Relaxed structures: amorphous Si62La17B16Y5 oxynitride with 40% N

A learned potential made each cell by melting and quenching, and DFT then relaxed it at 0 K.

A cell of the glass, with its volume free (B7La7N24O36Si24Y2), relaxed in r2SCAN+rVV10:
100
Lattice="11.0433 0 0 0 11.0433 0 0 0 11.0433" pbc="T T T"
Si 5.787 6.858 0.025
N 0.864 9.717 0.234
O 6.126 3.285 0.302
O 3.454 3.351 0.268
N 4.625 5.729 0.361
Si 4.311 9.502 0.435
Si 1.465 8.195 0.529
B 1.309 11.005 0.679
O 8.55 2.382 0.842
Si 4.815 4.112 0.783
Si 7.002 2.059 0.86
O 3.059 8.535 0.899
Si 9.504 3.698 1.113
Si 8.527 6.423 1.195
O 6.993 7.072 1.182
O 2.219 0.198 1.693
O 1.657 4.998 1.652
N 8.516 4.905 1.849
La 1.842 2.638 1.875
N 0.77 7.516 1.923
N 4.792 10.176 1.895
La 7.32 9.751 2.028
N 10.598 2.979 2.208
O 9.285 7.522 2.193
O 6.421 1.728 2.373
O 4.901 3.931 2.43
B 10.585 7.218 2.626
Si 3.575 11.031 2.687
Si 1.442 6.157 2.788
Si 5.137 2.456 3.12
O 9.125 10.314 3.072
N 3.738 1.581 3.212
O 2.77 6.349 3.615
La 4.165 8.076 3.627
N 10.967 6.267 3.693
Si 10.23 2.699 3.774
O 3.026 10.166 3.962
O 6.373 9.488 4.117
La 7.365 5.046 4.263
O 9.232 1.539 4.372
O 5.812 2.993 4.532
O 9.645 4.047 4.518
Si 9.491 10.873 4.531
O 0.676 2.509 4.559
O 5.883 6.654 4.674
O 0.001 10.801 4.956
Si 10.439 5.449 5.099
Y 1.926 0.431 5.353
Si 6.832 9.776 5.664
B 5.412 2.707 5.834
N 8.404 10.448 5.782
N 9.101 5.986 6.003
O 4.257 1.942 6.055
Si 0.618 3.114 6.148
N 0.744 4.849 6.073
N 3.946 7.762 6.096
Si 5.536 7.215 6.225
O 5.799 10.991 6.28
N 6.659 8.403 6.642
O 1.94 9.144 6.614
B 2.726 7.868 6.718
La 8.216 1.577 6.807
O 1.641 2.137 6.894
O 10.238 2.772 6.89
N 6.281 3.077 6.854
Si 4.701 0.781 7.136
O 5.833 5.893 7.157
B 9.245 5.696 7.384
O 3.29 0.008 7.473
Si 1.013 5.582 7.654
N 2.053 6.969 7.731
Si 2.196 9.953 8.019
B 5.771 2.893 8.2
N 10.455 5.919 8.239
N 8.263 5.272 8.41
La 8.193 8.465 8.358
Si 6.569 5.363 8.486
N 5.29 1.545 8.583
O 0.816 10.625 8.594
O 1.595 4.45 8.695
N 7.003 10.447 8.835
O 8.871 1.544 9.04
O 5.787 4.017 8.998
B 2.049 7.631 9.029
La 0.151 2.468 9.109
O 2.76 8.874 9.065
O 6.435 6.59 9.592
Si 5.783 0.269 9.688
Si 9.571 5.413 9.66
Si 8.225 0.215 9.761
N 9.443 10.126 9.977
Si 0.004 10.572 10.114
N 1.458 7.167 10.224
O 4.394 10.639 10.275
N 10.185 4.167 10.621
Y 2.428 5.221 10.599
O 9.072 6.643 10.682
N 0.679 0.993 10.926
N 6.936 0.647 10.961
O 5.424 8.436 10.965

A cell of the glass, with its volume free (B6La7N25O37Si26Y2), relaxed in r2SCAN+rVV10:
103
Lattice="10.8778 0 0 0 10.8778 0 0 0 10.8778" pbc="T T T"
O 3.295 9.148 0.051
O 9.653 6.207 0.235
O 9.573 10.873 0.234
N 0.715 1.921 0.337
Si 4.494 1.622 0.361
O 7.11 2.677 0.571
O 1.076 8.104 0.741
N 5.143 5.752 0.849
O 7.419 9.083 1.021
B 3.075 3.648 1.058
N 5.24 0.327 1.183
Si 10.567 0.984 1.172
Y 7.544 0.666 1.319
La 10.7 4.064 1.254
Si 4.206 9.873 1.307
N 4.034 2.733 1.585
La 3.162 6.956 1.705
B 6.511 8.328 1.745
O 9.513 2.034 1.801
N 2.266 4.6 1.854
N 5.099 8.545 1.867
La 9.822 8.042 2.043
Si 6.072 5.737 2.245
N 7.145 7.093 2.424
O 2.995 10.314 2.412
N 0.05 10.706 2.409
O 6.972 4.393 2.563
O 9.999 5.71 3.082
Si 1.525 10.31 3.183
O 8.602 10.696 3.258
B 9.874 0.275 3.392
O 7.4 2.146 3.366
B 6.764 3.388 3.425
Si 2.106 4.533 3.577
N 4.946 5.85 3.566
La 4.182 1.491 3.745
N 1.18 8.805 3.832
N 0.598 3.699 3.949
O 1.799 0.96 3.963
O 2.069 6.221 3.976
Si 7.519 7.281 4.107
O 8.724 8.317 4.247
N 10.128 1.276 4.417
Si 10.098 4.73 4.357
O 5.83 3.418 4.464
N 3.247 3.681 4.465
Si 8.591 2.068 4.598
Si 0.753 2.08 4.663
O 8.916 3.656 4.689
Si 4.631 4.549 4.704
Si 2.11 7.748 4.687
O 3.675 8.294 4.666
B 5.291 6.555 4.801
B 4.943 8.802 4.832
N 6.006 7.853 4.853
O 7.705 5.957 5.002
O 5.2 10.145 5.174
La 7.719 10.03 5.687
O 7.883 1.382 5.836
O 10.322 5.518 5.772
N 4.986 5.71 5.954
O 1.257 2.291 6.177
O 1.93 7.524 6.292
N 3.488 0.837 6.431
Si 4.659 10.637 6.846
Y 7.123 6.017 7.022
Si 2.509 1.949 7.186
O 10.546 8.194 7.241
Si 10.407 5.137 7.335
N 7.666 8.162 7.397
O 10.087 3.548 7.495
O 4.452 9.139 7.505
N 6.075 0.247 7.636
O 3.378 3.305 7.664
Si 1.031 7.426 7.667
O 0.941 5.759 7.82
La 3.87 6.965 7.805
Si 9.16 7.949 8.056
N 9.273 6.13 8.307
O 1.739 1.63 8.605
Si 9.332 2.603 8.612
N 7.601 2.653 8.58
O 9.866 1.026 8.697
Si 6.429 1.402 8.813
N 1.938 7.87 8.967
O 4.731 4.914 9.111
Si 3.984 3.451 9.18
O 9.273 9.176 9.213
O 5.675 7.107 9.312
La 6.428 9.304 9.356
N 5.105 2.222 9.646
Si 10.123 10.55 9.61
O 0.798 10.125 9.827
Si 8.967 5.451 9.889
O 7.173 0.459 9.953
N 9.376 3.727 9.985
N 7.274 5.114 9.965
Si 1.991 1.915 10.191
Si 7.601 3.424 10.169
Si 5.719 5.732 10.19
Si 1.738 8.842 10.317
N 2.76 3.498 10.399
O 3.128 0.847 10.675

A cell of the glass, with its volume free (B6La7N23O36Si24Y2), relaxed in r2SCAN+rVV10:
98
Lattice="10.883 0 0 0 10.883 0 0 0 10.883" pbc="T T T"
O 0.662 4.769 0.022
Si 9.906 4.792 0.372
La 8.909 8.191 0.361
N 5.375 5.844 0.652
O 3.036 4.181 0.781
O 2.318 6.771 0.753
Si 6.712 0.124 0.908
N 7.398 1.68 0.872
O 2.884 9.901 0.856
La 1.046 2.437 1.036
N 9.709 3.27 1.01
Si 1.847 5.329 1.105
B 0.112 10.055 1.107
O 9.573 6.03 1.371
O 7.066 7.816 1.465
N 0.243 8.77 1.673
Si 5.754 6.942 1.767
O 0.035 0.374 1.922
Si 8.358 2.682 1.885
O 7.344 3.974 2.196
O 4.463 7.967 2.171
Si 3.385 9.218 2.195
O 6.404 10.466 2.383
N 1.211 5.037 2.621
B 0.862 8.487 2.931
O 9.086 9.966 3.243
O 4.219 10.271 3.231
Si 9.885 0.535 3.261
N 8.975 1.911 3.27
N 2.201 8.667 3.292
B 5.603 9.883 3.342
O 1.669 2.56 3.441
N 6.131 6.284 3.404
Y 9.973 5.717 3.53
Si 6.838 4.69 3.567
Si 1.743 4.139 3.95
O 8.47 7.542 4.016
O 10.849 7.993 3.97
Si 9.464 8.804 4.287
N 5.938 8.92 4.315
Si 6.85 7.53 4.356
O 10.771 0.499 4.614
O 3.264 4.466 4.557
La 2.275 0.574 4.703
N 5.944 3.78 4.692
N 8.22 4.583 4.662
La 3.798 7.557 4.712
N 0.498 4.612 5.083
Si 4.427 3.595 5.475
B 7.206 3.83 5.461
La 9.776 2.626 5.587
N 3.908 1.99 5.674
O 9.312 9.263 5.821
O 6.823 7.076 5.943
N 2.648 9.291 6.139
O 0.806 7.077 6.449
Si 0.695 5.41 6.546
O 0.987 2.041 6.64
O 8.174 0.721 6.713
N 7.468 3.196 6.719
B 4.286 1.17 6.78
N 4.577 4.333 7.004
Si 8.692 10.11 7.041
Si 1.831 8.141 7.122
B 2.469 10.131 7.301
N 5.53 0.851 7.364
Si 6.97 1.712 7.384
O 1.916 4.907 7.406
N 3.061 0.517 7.505
O 10.243 5.199 7.475
O 3.117 7.187 7.513
Si 7.046 7.604 7.453
O 7.429 9.213 7.589
Si 1.901 1.758 7.925
Si 3.285 4.368 8.068
O 8.311 6.784 8.088
N 1.445 9.462 8.231
O 9.776 10.32 8.18
N 5.746 7.314 8.397
La 6.458 4.689 8.534
O 2.716 2.937 8.689
Si 9.697 6.137 8.688
Si 4.153 7.011 8.82
O 7.203 1.974 9.031
Si 0.24 10.491 9.044
O 0.913 1.113 9.091
La 5.364 9.935 9.089
N 3.842 5.401 9.338
O 10.593 7.241 9.415
O 3.745 8.311 9.695
O 9.092 5.103 9.831
N 5.4 3.443 10.275
Si 6.324 2.119 10.456
Y 1.668 8.409 10.555
N 10.797 10.08 10.597
O 7.288 9.93 10.724
O 5.419 0.706 10.802
Si 4.438 4.707 10.864

A cell of the glass, with its volume free (B6La6N24O35Si25Y2), relaxed in r2SCAN+rVV10:
98
Lattice="10.9667 0 0 0 10.9667 0 0 0 10.9667" pbc="T T T"
O 4.578 5.456 0.061
O 10.505 10.081 0.207
O 10.623 7.357 0.386
O 6.987 2.651 0.51
Si 8.544 2.916 0.451
O 2.399 6.939 0.578
O 6.598 7.372 0.742
O 6.524 9.935 0.748
N 9.504 1.446 0.822
Si 0.856 6.336 0.775
O 3.812 0.656 1.062
Si 3.647 5.985 1.273
La 3.539 9.208 1.254
O 9.081 3.404 1.951
La 5.597 1.912 2.163
B 9.625 2.127 2.165
O 8.834 9.492 2.226
Si 7.285 9.832 2.21
N 3.109 4.742 2.265
N 4.409 7.109 2.286
Si 6.093 7.22 2.29
La 1.662 1.338 2.427
O 0.704 6.107 2.368
O 1.772 9.612 2.63
O 6.937 0.2 3.035
O 6.406 8.675 3.023
Si 1.667 5.02 3.118
O 0.772 3.662 3.19
N 6.678 5.969 3.212
N 10.232 1.719 3.371
B 7.03 4.75 3.533
O 3.37 2.112 3.585
N 6.838 3.493 3.903
O 3.919 9.975 3.955
Y 4.392 5.433 4.183
Si 2.323 9.743 4.192
La 9.63 10.4 4.163
Si 10.727 3.058 4.371
O 2.087 5.47 4.61
N 1.268 10.961 4.728
N 5.502 1.452 4.893
Si 4.015 2.177 5.097
Y 5.866 10.18 5.057
Si 6.86 2.383 5.168
O 2.153 8.5 5.236
N 9.852 4.126 5.304
O 8.193 1.359 5.379
O 7.961 9.64 5.355
O 0.96 2.549 5.45
O 3.971 3.741 5.582
Si 1.548 1.084 5.942
O 3.896 6.749 6.046
O 3.116 1.385 6.219
O 6.093 5.415 6.459
B 9.461 3.835 6.572
Si 2.677 7.828 6.607
N 7.006 2.857 6.819
La 2.026 4.622 6.783
N 9.622 7.281 7.028
Si 8.264 1.684 7.053
Si 5.231 6.648 7.082
N 5.959 8.134 7.065
O 8.536 4.9 7.298
O 0.85 0.863 7.401
N 9.643 2.622 7.418
N 1.535 6.908 7.372
Si 6.856 4.368 7.549
B 9.369 6.042 7.646
La 8.178 9.097 7.567
N 5.426 10.706 7.552
O 3.435 8.846 7.653
O 8.327 0.386 7.928
Si 0.07 7.337 8.05
Si 5.02 9.144 8.055
Si 10.891 1.885 8.323
B 4.856 0.625 8.4
O 4.411 6.269 8.445
N 10.317 5.846 8.742
N 0.728 3.316 8.889
N 6.226 4.449 9.044
N 0.017 8.765 9.112
N 4.253 1.328 9.326
O 3.25 4.191 9.261
Si 4.752 5.012 9.471
N 10.647 0.737 9.585
Si 10.601 4.494 9.685
O 5.486 8.822 9.66
Si 0.682 10.252 9.733
Si 1.94 3.667 10.088
N 8.32 8.595 10.06
O 9.238 3.799 10.235
N 2.201 10.502 10.337
Si 3.175 0.923 10.498
Si 9.898 8.565 10.521
Si 6.79 8.641 10.692
N 0.882 4.853 10.839
B 10.075 0.53 10.881
O 2.265 2.315 10.952

A cell of the glass, with its volume free (B7La7N24O36Si24Y2), relaxed in r2SCAN+rVV10:
100
Lattice="10.8246 0 0 0 10.8246 0 0 0 10.8246" pbc="T T T"
B 9.241 10.687 0.094
O 3.272 2.153 0.237
B 8.542 3.733 0.324
Y 4.612 7.49 0.424
O 2.182 6.857 0.557
Si 6.675 1.879 1.056
N 7.773 3.186 1.219
Si 0.929 0.504 1.291
La 8.279 7.434 1.261
N 10.174 10.767 1.277
O 0.973 2.11 1.438
O 10.411 5.335 1.38
O 0.541 8.626 1.392
Si 2.458 2.798 1.494
N 2.208 4.452 1.494
N 7.217 0.4 1.617
O 6.008 8.734 1.664
Si 1.793 7.691 1.94
B 10.299 9.417 1.895
N 5.362 2.448 1.952
O 5.121 6.24 2.326
N 3.205 8.48 2.304
Si 6.087 10.226 2.327
Si 0.843 5.078 2.374
N 4.474 0.13 2.484
B 4.425 1.579 2.458
O 1.709 10.777 2.655
O 9.401 8.988 2.76
O 3.167 2.218 2.871
La 6.277 4.345 2.918
Si 3.144 9.994 2.948
N 1.247 6.57 3.109
O 7.996 6.246 3.282
O 0.291 4.029 3.438
La 8.526 0.444 3.736
O 6.594 9.86 3.864
La 5.281 7.717 3.972
O 7.568 2.607 4.097
O 3.23 9.891 4.637
Si 1.335 6.91 4.792
Si 10.51 4.215 4.946
Si 8.11 6.012 4.897
La 2.162 1.389 5.057
N 10.429 0.315 5.349
B 7.974 3.131 5.333
N 8.842 4.455 5.263
N 0.933 8.484 5.301
O 4.675 1.88 5.416
O 0.035 2.683 5.383
N 6.459 6.012 5.366
N 3.042 7.178 5.361
N 0.664 5.5 5.585
O 8.947 7.232 5.587
B 5.603 2.558 5.886
Si 2.572 8.966 5.921
B 10.107 1.597 6.065
O 8.669 2.019 6.11
Si 0.108 9.757 6.189
N 6.586 3.438 6.269
Si 5.98 5.078 6.659
O 2.279 2.577 6.843
Si 3.151 6.284 6.802
O 1.669 10.19 6.791
N 4.235 5.057 7.025
O 3.797 8.948 7.11
Si 9.161 7.614 7.176
Si 0.599 5.595 7.315
N 9.93 9.131 7.431
O 10.546 1.629 7.511
Si 1.038 2.587 7.832
O 0.319 4.058 7.819
O 10.11 6.409 7.789
N 1.901 6.522 7.847
O 6.525 0.843 8.009
N 7.775 7.701 8.053
N 6.242 5.393 8.366
La 8.393 2.542 8.452
O 4.805 2.967 8.618
Si 4.685 4.619 8.75
Si 4.149 9.339 8.709
Y 7.716 9.816 8.745
Si 5.359 1.456 8.975
Si 6.563 7.039 8.964
N 4.037 0.329 9.123
O 1.589 2.014 9.229
N 5.592 8.554 9.159
La 0.757 8.33 9.352
O 3.012 8.695 9.668
O 9.005 0.791 9.94
Si 2.707 1.084 9.947
O 1.033 5.027 10.024
N 3.889 5.283 10.047
N 9.211 4.223 10.102
O 6.299 1.785 10.275
O 9.995 6.92 10.35
Si 10.356 5.367 10.55
O 6.692 6.71 10.579
O 8.81 9.391 10.645
O 1.764 0.012 10.785
Si 2.434 5.295 10.817

A cell of the glass, with its volume free (B6La7N25O37Si26Y2), relaxed in r2SCAN+rVV10:
103
Lattice="11.2099 0 0 0 11.2099 0 0 0 11.2099" pbc="T T T"
N 6.327 11.084 0.234
Si 9.179 2.586 0.429
Si 10.111 5.4 0.396
O 4.265 2.123 0.536
N 8.719 6.381 0.593
Si 10.454 9.466 0.915
N 8.681 9.587 0.983
O 9.792 3.953 1.053
O 3.759 4.66 1.077
O 0.233 5.934 1.223
O 0.842 1.785 1.333
O 6.157 6.875 1.319
B 5.821 10.947 1.516
O 9.386 1.52 1.695
O 10.768 8.11 1.841
B 4.24 1.774 1.855
Si 7.648 6.593 1.918
N 11.166 10.568 1.943
B 0.436 7.02 2.019
Si 10.861 0.959 2.095
N 4.98 0.649 2.337
N 6.22 9.845 2.409
Si 7.899 9.418 2.536
Si 3.617 4.36 2.71
O 3.581 2.626 2.759
O 8.115 7.853 2.943
N 1.313 7.154 3.142
O 7.454 5.588 3.253
N 2.13 4.695 3.419
N 4.943 4.709 3.635
Si 5.347 10.712 3.608
O 11.101 1.317 3.735
N 8.62 10.245 3.829
B 1.674 5.972 3.868
La 11.072 9.34 3.979
B 7.926 0.117 4.356
Y 1.77 2.765 4.449
Si 6.21 5.494 4.381
O 4.142 10.101 4.409
O 6.518 0.177 4.583
La 5.959 2.613 4.606
O 8.492 1.379 4.706
La 3.634 7.919 4.654
Si 10.091 1.391 5.066
O 1.802 6.243 5.287
N 5.83 6.861 5.333
O 3.731 2.053 5.397
O 6.889 4.468 5.505
O 10.615 7.36 5.6
O 10.636 2.754 5.706
N 1.551 8.934 5.832
O 10.32 11.161 5.811
La 8.366 7.26 5.893
Si 0.927 7.351 6.148
O 1.554 3.655 6.34
N 1.953 0.44 6.843
Si 3.419 1.274 6.763
B 0.242 3.384 6.807
O 6.365 2.139 6.911
Si 5.398 7.055 7.01
N 3.839 7.628 7.092
O 4.578 0.276 7.243
Si 1.564 10.005 7.151
O 10.895 4.708 7.265
O 6.555 8.205 7.314
N 8.919 9.236 7.423
Si 9.843 10.657 7.366
O 1.271 7.008 7.727
Si 5.978 0.833 7.784
O 6.881 10.765 7.773
O 9.317 0.918 7.94
N 0.104 10.271 8.011
O 3.032 2.239 8.085
N 0.312 2.482 8.062
O 8.715 6.078 8.053
O 5.708 5.927 8.17
Si 7.402 9.302 8.168
Si 1.587 1.37 8.32
Si 2.708 7.788 8.342
O 9.051 3.46 8.511
La 6.63 3.852 8.495
Si 9.83 4.961 8.483
La 1.912 4.679 8.654
N 2.252 9.382 8.686
Si 10.022 2.113 8.812
O 5.985 1.508 9.278
O 3.023 6.813 9.614
Si 0.84 10.105 9.55
Y 9.383 7.614 9.831
N 7.37 8.819 9.798
N 1.363 0.59 9.864
O 4.477 4.169 9.923
N 10.538 5.452 9.921
O 8.249 0.195 10.112
N 10.387 2.105 10.469
N 10.994 9.236 10.549
Si 6.998 1.215 10.57
N 1.979 3.23 10.577
La 5.083 6.445 10.652
Si 0.886 1.962 10.897
Si 7.667 10.074 10.9
N 7.605 2.69 11.027
Si 3.558 3.472 11.095
